Relaxed structures: amorphous Ti63Hf26Al11 oxide

A learned potential made each cell by melting and quenching, and DFT then relaxed it at 0 K.

A cell of the glass, with its volume free (Al4Hf9O66Ti21), relaxed in r2SCAN+rVV10:
100
Lattice="10.4213 0 0 0 10.4213 0 0 0 10.4213" pbc="T T T"
O 4.275 0.819 0.397
O 6.798 1.754 0.399
Hf 2.203 5.189 0.391
O 5.576 7.753 0.413
O 9.764 0.242 0.48
O 10.381 5.396 0.619
Ti 2.918 2.239 0.833
Ti 9.862 3.627 0.841
O 6.641 5.477 1.02
Ti 3.861 7.791 1.287
O 2.009 6.979 1.415
O 2.009 1.026 1.675
Ti 5.652 1.281 1.669
O 4.186 5.642 1.693
O 9.579 7.968 1.683
O 8.276 3.603 1.825
O 2.279 3.858 2.027
Al 9.562 9.819 1.967
O 4.385 2.634 2.101
O 3.295 9.139 2.342
O 10.372 2.708 2.538
O 6.023 10.14 2.554
Ti 6.132 6.003 2.696
Al 3.892 4.198 2.831
O 8.578 0.575 2.892
Hf 0.765 7.42 2.947
O 5.139 7.581 2.928
O 0.592 9.529 2.938
Ti 2.165 0.025 3.249
Ti 8.567 2.459 3.152
O 0.274 5.414 3.291
O 6.587 2.03 3.412
O 7.696 6.419 3.373
O 5.38 4.657 3.828
Hf 1.109 3.486 4.008
Ti 6.995 0.057 4.094
O 2.182 1.782 4.116
O 2.903 4.451 4.334
O 2.328 7.861 4.324
Ti 4.389 8.499 4.345
O 3.719 10.337 4.366
O 8.118 3.734 4.541
Hf 9.068 5.572 4.503
O 10.155 7.479 4.75
O 8.208 9.243 4.661
O 10.079 1.992 5.233
Ti 6.368 2.967 5.171
O 5.754 9.55 5.27
O 4.595 2.458 5.428
O 1.511 9.993 5.369
O 4.637 7.147 5.511
Ti 3.295 1.19 5.667
O 7.063 1.296 5.73
O 0.044 4.444 5.669
Hf 4.124 5.242 5.722
Ti 1.388 8.13 5.963
Al 0.407 0.664 6.223
O 8.127 6.246 6.188
Hf 8.731 8.217 6.222
O 5.976 4.479 6.341
O 2.271 6.173 6.251
O 1.885 1.812 6.719
Al 9.729 3.017 6.721
O 10.097 9.52 6.927
O 0.057 7.045 7.083
Hf 6.122 0.051 7.16
O 4.023 0.262 7.181
Ti 0.952 5.492 7.244
O 8.154 3.397 7.427
O 3.58 4.267 7.438
O 7.182 8.7 7.425
O 2.441 8.449 7.522
O 10.112 1.448 7.765
Hf 7.364 5.225 7.77
O 0.493 3.751 7.917
O 5.791 1.932 8.104
O 7.872 0.565 8.533
Ti 4.564 3.293 8.533
Ti 1.336 2.192 8.567
O 5.993 6.556 8.658
O 1.489 0.322 9.05
O 1.506 5.914 8.995
O 5.366 9.667 8.974
O 3.216 2.015 9.065
O 8.69 6.055 9.06
Ti 2.153 7.752 9.117
Hf 9.786 10.128 9.08
Ti 3.576 0.064 9.162
Ti 7.459 2.223 9.158
O 6.197 4.143 9.185
Ti 6.512 8.257 9.306
O 0.347 8.234 9.549
O 9.043 2.927 9.858
O 3.565 6.608 9.944
O 8.27 8.545 9.858
O 3.936 4.095 10.174
O 3.094 8.975 10.173
O 1.348 3.129 10.324
Ti 5.292 5.607 10.257
Ti 9.506 7.089 10.3

A cell of the glass, with its volume free (Al4Hf9O68Ti22), relaxed in r2SCAN+rVV10:
103
Lattice="10.6661 0 0 0 10.6661 0 0 0 10.6661" pbc="T T T"
O 9.895 0.265 0.022
Hf 7.854 10.474 0.016
Ti 5.255 5.52 0.199
O 3.465 1.843 0.272
O 9.658 3.766 0.343
Hf 5.678 2.438 0.484
O 7.673 1.76 0.617
O 4.152 7.04 0.592
Al 2.755 3.518 0.927
O 1.548 0.122 0.984
O 4.43 4.12 1.02
O 6.582 6.658 0.99
O 1.072 2.922 1.11
O 0.391 6.038 1.091
O 3.858 9.396 1.159
O 6.656 9.426 1.26
Ti 3.243 0.372 1.619
Ti 8.242 3.265 1.622
Ti 8.323 6.87 1.699
O 8.937 9.761 1.923
O 4.955 1.299 2.049
Ti 0.227 4.412 1.988
Hf 5.33 8.047 2.025
O 6.596 3.442 2.113
O 8.673 5.204 2.08
Ti 0.123 10.189 2.061
O 2.252 4.69 2.2
O 0.875 8.588 2.599
O 9.506 3.143 3.02
O 7.148 7.684 3.13
Ti 7.503 9.75 3.17
Al 3.26 5.549 3.317
O 4.776 6.48 3.276
O 9.37 7.301 3.337
O 3.08 0.349 3.432
O 0.314 0.474 3.517
O 7.095 0.793 3.55
O 5.482 9.507 3.587
O 0.15 5.222 3.712
Ti 5.273 0.657 3.758
Ti 0.489 7.292 3.792
O 4.099 4.401 4.33
Ti 9.148 4.505 4.344
O 7.317 4.931 4.33
O 2.31 6.717 4.257
Al 1.719 0.891 4.493
O 2.123 2.542 4.811
Ti 5.699 5.456 4.814
O 8.225 9.263 4.817
Ti 8.137 7.46 4.903
O 4.958 1.565 5.288
O 0.437 8.07 5.443
O 9.291 6.049 5.621
O 6.352 7.077 5.593
Hf 3.745 3.023 5.73
O 9.382 3.532 5.893
O 3.76 8.819 6.016
O 1.873 0.154 6.105
Ti 2.4 7.273 6.091
O 8.882 0.691 6.22
O 5.4 4.507 6.412
O 1.392 5.708 6.767
O 8.623 8.167 6.934
O 3.79 6.493 6.974
Ti 8.713 2.178 7.194
Hf 5.356 8.079 7.163
Al 10.604 8.392 7.155
Ti 2.904 9.975 7.234
O 6.331 9.966 7.159
Hf 10.077 5.015 7.297
Ti 8.21 10.023 7.291
O 6.969 2.701 7.43
O 1.739 8.415 7.5
O 2.88 3.261 7.556
O 4.077 0.862 7.725
O 8.283 5.271 8.147
O 10.274 9.913 8.053
Ti 5.943 1.13 8.277
O 9.925 3.05 8.275
Hf 6.346 4.547 8.259
O 10.2 7.038 8.284
Hf 2.664 5.194 8.361
O 6.454 6.826 8.379
O 8.005 0.805 8.557
O 4.267 8.687 8.679
Ti 8.244 7.263 8.767
Ti 3.035 1.915 9.01
O 5.082 2.683 9.055
O 0.501 4.988 9.11
O 4.584 5.301 9.145
O 1.144 1.651 9.212
O 7.916 9.032 9.199
O 2.481 10.366 9.187
O 2.203 6.687 9.638
Ti 0.54 10.466 9.572
Ti 0.352 3.266 9.904
O 2.404 3.757 9.864
O 5.915 0.529 9.972
Ti 0.327 6.807 10.127
Hf 3.005 8.476 10.161
O 6.65 4.282 10.289
O 0.843 8.626 10.313
O 9.008 7.051 10.538

A cell of the glass, with its volume free (Al4Hf9O68Ti22), relaxed in r2SCAN+rVV10:
103
Lattice="10.5542 0 0 0 10.5542 0 0 0 10.5542" pbc="T T T"
Ti 4.378 0.093 0.066
O 10.428 5.991 0.121
O 1.374 3.767 0.186
O 7.667 6.476 0.367
O 0.528 9.505 0.489
O 3.274 1.692 0.676
O 8.833 4.19 0.675
O 0.021 1.446 1.104
Ti 1.595 5.408 1.096
O 4.393 7.298 1.396
O 1.571 7.522 1.537
O 9.161 7.994 1.459
O 7.873 1.73 1.604
O 3.912 9.838 1.721
O 6.787 8.961 1.759
O 3.111 5.201 1.913
Ti 4.985 5.44 1.933
Hf 8.903 5.958 1.902
O 6.951 4.669 2.029
O 4.864 3.532 2.293
Ti 0.239 8.791 2.294
Ti 3.56 2.202 2.393
O 0.234 5.031 2.434
Ti 3.244 8.363 2.405
O 5.438 1.265 2.488
Ti 6.657 2.841 2.525
Ti 9.581 1.283 2.605
O 9.346 10.03 2.974
Ti 7.799 8.779 3.146
O 1.635 9.294 3.325
O 2.318 3.158 3.367
O 10.218 7.335 3.453
O 9.033 2.99 3.63
O 5.254 6.082 3.554
O 7.693 6.95 3.56
O 3.262 0.865 3.67
O 0.482 1.474 3.722
Ti 5.076 10.499 3.728
Hf 0.437 3.632 3.884
O 4.014 8.886 4.052
O 6.541 2.975 4.37
O 6.761 9.745 4.366
O 2.264 7.011 4.789
Ti 6.432 6.171 4.947
Ti 2.121 1.602 5.017
Ti 0.349 6.938 5.042
O 5.227 0.963 5.229
Al 8.164 3.095 5.226
Ti 2.368 8.939 5.192
O 0.25 5.085 5.304
O 7.866 4.894 5.353
Ti 5.062 3.098 5.671
O 4.976 4.971 5.741
O 5.479 7.519 5.696
O 0.526 8.763 5.689
O 3.37 2.65 5.847
O 0.909 2.82 5.758
O 8.159 1.37 5.855
O 2.339 0.116 6.139
Ti 3.644 6.357 6.298
O 9.486 7.039 6.335
Hf 6.592 0.195 6.531
O 3.052 8.291 6.743
O 9.102 3.421 6.805
O 2.447 5.244 6.839
Al 0.966 4.25 6.891
Ti 8.689 5.411 7.045
O 7.701 9.088 7.018
O 5.834 2.669 7.207
O 7.172 6.438 7.164
Hf 9.793 8.819 7.356
O 5.112 9.662 7.388
Ti 6.119 7.925 7.468
Ti 8.941 1.696 7.627
O 10.003 0.252 7.812
O 10.45 5.325 7.942
O 4.557 6.696 7.914
Hf 2.967 9.954 8.024
O 7.364 1.011 8.315
O 1.158 8.775 8.348
O 1.061 3.156 8.354
Al 5.191 2.537 8.841
O 8.157 4.743 8.836
O 4.101 1.063 8.894
O 3.775 3.56 9.069
O 9.365 8.038 9.174
O 1.634 0.725 9.264
O 6.163 8 9.388
O 9.282 2.183 9.503
Ti 2.39 2.585 9.543
Hf 10.144 4.168 9.603
O 3.65 9.076 9.758
Hf 4.323 6.988 9.88
O 2.368 6.433 9.973
Hf 0.747 7.738 10.008
Ti 10.488 0.509 10.086
O 6.454 2.816 10.084
Al 7.567 1.307 10.271
O 8.683 10.387 10.34
Ti 7.214 4.689 10.392
O 6.108 0.151 10.493
O 5.368 5.364 10.541
Hf 7.755 8.54 10.515

A cell of the glass, with its volume free (Al4Hf9O68Ti22), relaxed in r2SCAN+rVV10:
103
Lattice="10.6939 0 0 0 10.6939 0 0 0 10.6939" pbc="T T T"
Ti 8.814 1.836 0.056
Ti 2.86 5.326 0.215
O 6.914 4.532 0.377
Ti 2.042 8.531 0.378
O 1.416 10.47 0.436
O 9.881 6.05 0.548
O 6.046 9.492 0.55
O 1.743 4.07 0.693
O 7.471 6.997 0.712
Al 6.001 0.553 0.846
O 1.879 6.752 0.974
O 8.828 9.029 1.136
O 4.295 5.282 1.247
O 7.515 1.218 1.341
Ti 10.515 10.036 1.345
O 3.387 9.498 1.486
Ti 2.803 0.673 1.586
O 9.024 3.39 1.675
Hf 8.234 5.258 1.668
Ti 6.985 8.402 1.719
O 4.749 1.307 1.807
Hf 0.423 3.04 1.819
O 9.955 1.016 1.855
O 0.448 8.453 2.248
Ti 0.446 6.465 2.316
O 5.24 7.684 2.398
O 1.996 2.051 2.534
Al 5.071 5.969 2.634
O 9.356 6.523 2.886
O 1.226 10.481 2.932
O 0.564 4.696 3.02
Al 4.285 9.104 2.994
O 6.722 5.368 3.106
Hf 8.525 1.722 3.197
O 5.802 10.052 3.247
O 7.635 8.364 3.44
O 3.479 0.369 3.614
O 6.69 2.564 3.621
Ti 5.21 1.246 3.722
O 1.525 6.89 3.698
O 10.292 2.498 3.949
Ti 1.149 8.865 4.057
O 8.393 0.145 4.234
O 4.363 5.523 4.207
O 3.187 8.481 4.194
Ti 1.853 1.121 4.359
Al 7.089 9.697 4.591
O 4.472 2.668 4.679
O 9.101 4.862 4.738
Hf 8.489 6.982 4.689
Ti 0.127 4.073 4.838
Hf 5.994 4.208 4.844
O 10.243 8.13 4.899
O 1.805 2.993 5.087
O 0.929 10.448 5.246
Hf 2.892 6.619 5.287
O 6.111 0.424 5.366
O 0.92 5.878 5.832
O 7.004 5.726 5.878
O 7.309 8.401 5.85
O 2.866 1.003 6.009
Ti 3.344 2.901 6.235
O 7.478 3.064 6.182
O 1.902 8.243 6.286
O 5.005 4.062 6.638
O 2.777 4.752 6.619
Ti 6.871 1.348 6.744
O 10.33 3.932 6.69
Ti 8.6 4.569 6.657
O 9.1 6.679 6.677
Ti 0.149 7.49 6.725
O 4.294 6.857 6.755
Hf 1.851 10.252 7.119
O 8.148 0.238 7.507
O 5.35 1.661 7.539
O 10.686 9.215 7.53
Hf 7.146 7.219 7.553
Ti 1.223 5.014 7.764
Ti 4.342 5.416 7.796
O 2.838 2.516 8.05
O 5.979 8.666 8.227
O 0.67 0.797 8.271
O 8.129 5.093 8.338
O 0.498 6.561 8.299
O 3.418 10.39 8.366
Ti 9.328 10.025 8.481
O 5.889 5.924 8.68
O 0.724 3.738 8.868
O 8.538 8.268 8.901
O 2.879 5.399 9.028
Ti 4.285 1.937 9.106
Ti 1.323 2.104 9.347
O 4.994 3.556 9.409
Ti 6.762 4.21 9.402
Hf 4.775 9.418 9.45
O 7.838 2.588 9.455
O 5.406 0.676 9.91
O 3.262 8.126 9.886
O 9.285 0.161 10.095
O 0.19 8.545 10.408
O 2.892 1.672 10.496
O 10.655 2.299 10.631
Ti 9.274 7.677 10.573

A cell of the glass, with its volume free (Al4Hf9O68Ti22), relaxed in r2SCAN+rVV10:
103
Lattice="10.5951 0 0 0 10.5951 0 0 0 10.5951" pbc="T T T"
Ti 10.474 6.901 0.007
O 7.375 10.063 0.141
O 1.606 6.267 0.236
O 8.138 2.109 0.349
Ti 6.596 3.497 0.549
Ti 6 8.743 0.586
O 9.657 0.004 0.65
O 4.907 3.985 0.676
Al 7.909 6.161 0.734
O 0.119 2.667 0.777
O 1.93 10.486 0.813
Hf 3.917 0.614 0.948
O 5.94 1.432 0.851
O 6.598 7.206 1.414
O 0.409 8.222 1.503
Ti 7.757 0.685 1.649
O 9.511 6.248 1.564
O 4.423 9.053 1.598
Hf 2.584 7.767 1.728
O 7.197 4.78 1.844
O 2.358 3.517 2.055
O 3.912 6.328 2.289
O 6.719 9.815 2.41
Hf 0.233 10.157 2.357
Ti 0.726 2.865 2.543
O 4.295 0.726 2.92
Hf 5.835 5.865 2.889
Al 10.431 7.048 2.925
O 6.99 2.056 3.043
O 9.04 0.586 3.084
O 1.049 1.217 3.076
O 1.54 6.531 3.071
O 2.145 9.266 3.059
O 9.529 3.267 3.409
O 4.82 4.16 3.407
Hf 2.822 4.893 3.378
Ti 5.291 9.653 3.499
O 5.467 7.803 3.941
Hf 5.092 2.25 4.04
O 10.356 8.648 3.977
O 1.044 4.091 4.071
Ti 8.41 2.033 4.215
O 9.711 6.152 4.326
O 6.736 5.745 4.674
Ti 1.706 8.848 4.826
O 5.811 0.076 4.87
O 3.298 2.655 4.914
Ti 10.156 4.483 5.053
O 3.272 8.02 5.211
O 2.877 5.242 5.464
O 7.635 8.248 5.504
O 6.215 2.786 5.556
Ti 6.095 7.109 5.597
O 8.929 3.268 5.696
O 1.836 10.346 5.732
O 8.207 0.942 5.833
Hf 9.566 7.583 5.927
O 0.992 7.611 6.095
Ti 2.755 3.477 6.371
Ti 2.837 6.788 6.476
Hf 7.146 9.981 6.533
O 10.58 1.376 6.608
O 0.865 4.022 6.591
O 4.802 6.251 6.626
O 9.423 5.779 6.831
O 5.356 8.9 6.761
Ti 9.113 2.094 7.19
Ti 1.475 0.576 7.322
Ti 5.931 2.861 7.328
O 9.156 9.083 7.307
O 2.474 1.973 7.406
O 5.905 1.023 7.614
O 4.282 3.681 7.572
O 7.613 3.646 7.697
O 6.938 6.43 7.792
O 1.775 6.107 8.014
O 3.629 7.652 8.098
Ti 8.213 5.269 8.292
Ti 0.709 4.558 8.405
Al 5.234 6.533 8.381
Ti 4.618 9.237 8.375
O 2.763 10.041 8.388
O 6.937 9.649 8.509
O 8.452 0.96 8.717
O 10.017 3.008 8.689
O 0.409 0.381 9.052
O 2.085 3.924 9.279
Hf 8.937 9.403 9.314
O 5.921 2.773 9.358
O 4.173 5.586 9.443
O 9.967 5.552 9.367
Al 2.73 6.647 9.44
Ti 6.558 0.882 9.51
O 0.24 8.416 9.464
O 5.505 7.896 9.608
Ti 3.944 3.594 9.653
Ti 1.619 9.656 9.803
O 7.455 4.975 10.043
O 4.955 10.343 9.96
Ti 9.896 1.774 10.121
O 8.54 7.595 10.213
O 3.411 2.016 10.304
O 2.806 8.254 10.324

A cell of the glass, with its volume free (Al4Hf9O68Ti22), relaxed in r2SCAN+rVV10:
103
Lattice="10.5026 0 0 0 10.5026 0 0 0 10.5026" pbc="T T T"
O 5.654 3.05 0.128
Hf 2.155 5.635 0.1
O 4.291 5.199 0.416
Hf 0.032 8.897 0.421
O 4.008 0.924 0.611
O 0.358 5.302 0.93
Hf 5.707 8.743 0.881
O 8.903 7.77 1.031
Ti 7.46 3.586 1.099
O 6.426 0.162 1.357
O 9.526 0.052 1.451
O 9.303 3.192 1.62
O 6.134 6.815 1.604
O 1.779 1.458 1.719
O 8.253 5.481 1.705
Ti 10.428 1.647 1.762
O 2.769 6.433 1.823
O 1.008 8.572 2.048
O 4.045 9.227 2.032
Ti 4.701 5.57 2.126
O 6.109 4.247 2.235
Ti 3.406 0.496 2.313
Ti 10.034 4.844 2.415
O 6.796 8.797 2.718
Ti 7.931 7.28 2.788
O 7.209 2.047 2.918
Hf 7.944 10.473 2.886
Hf 2.665 8.051 3.04
O 3.734 4.072 3.122
O 0.878 3.952 3.316
O 4.485 1.35 3.357
O 9.759 1.366 3.488
O 9.025 8.796 3.527
O 9.651 6.399 3.604
O 4.327 6.827 3.56
O 2.296 10.2 3.723
Hf 5.476 3.032 3.771
O 8.606 4.188 4.088
Ti 8.474 2.404 4.412
Ti 2.365 3.744 4.387
O 7.23 6.867 4.538
O 1.548 7.623 4.611
Ti 10.323 7.945 4.614
O 5.611 5.004 4.724
O 7.778 0.401 4.98
Ti 5.371 6.939 5.006
O 4.553 8.68 5.107
Ti 1.549 0.377 5.192
O 1.525 2.234 5.43
O 6.71 2.737 5.411
Ti 8.596 5.536 5.382
O 4.151 2.91 5.536
O 0.063 9.804 5.462
O 2.311 4.968 5.588
O 9.304 2.101 5.978
O 9.541 7.058 6.047
O 10.002 4.688 6.295
O 2.807 0.141 6.446
Ti 9.076 0.06 6.413
Hf 5.427 4.388 6.602
O 4.503 6.301 6.631
Ti 4.445 9.46 6.691
O 5.127 0.708 6.765
Al 6.63 1.577 6.753
O 7.493 5.057 6.855
O 8.473 8.972 7.046
Ti 3.512 1.942 7.133
Hf 0.222 2.938 7.235
O 1.433 6.967 7.215
Al 2.588 5.513 7.285
O 5.91 8.365 7.435
Ti 10.475 6.149 7.569
O 3.672 3.925 7.661
O 7.686 0.646 7.798
O 10.229 0.798 7.762
O 6.321 2.947 7.891
O 3.435 8.543 7.891
O 1.879 2.021 8.059
O 1.071 4.681 8.169
O 9.107 3.055 8.434
Al 7.643 4.043 8.37
Ti 7.435 9.213 8.507
O 5.646 5.292 8.649
Ti 4.951 7.076 8.57
O 4.149 1.833 8.923
O 3.243 6.081 8.858
O 9.276 6.567 9.025
Ti 9.143 1.198 9.296
Al 2.62 8.534 9.441
Ti 4.413 3.91 9.525
O 5.964 10.072 9.493
O 8.923 9.759 9.589
O 6.819 7.666 9.706
Hf 2.292 1.547 10.047
O 7.693 4.616 10.038
O 1.299 7.484 10.015
O 1.761 9.991 9.984
O 4.214 8.012 10.154
O 0.142 1.711 10.266
O 2.629 3.583 10.255
Ti 5.857 1.165 10.41
O 7.727 1.867 10.42
Ti 8.154 6.455 10.407
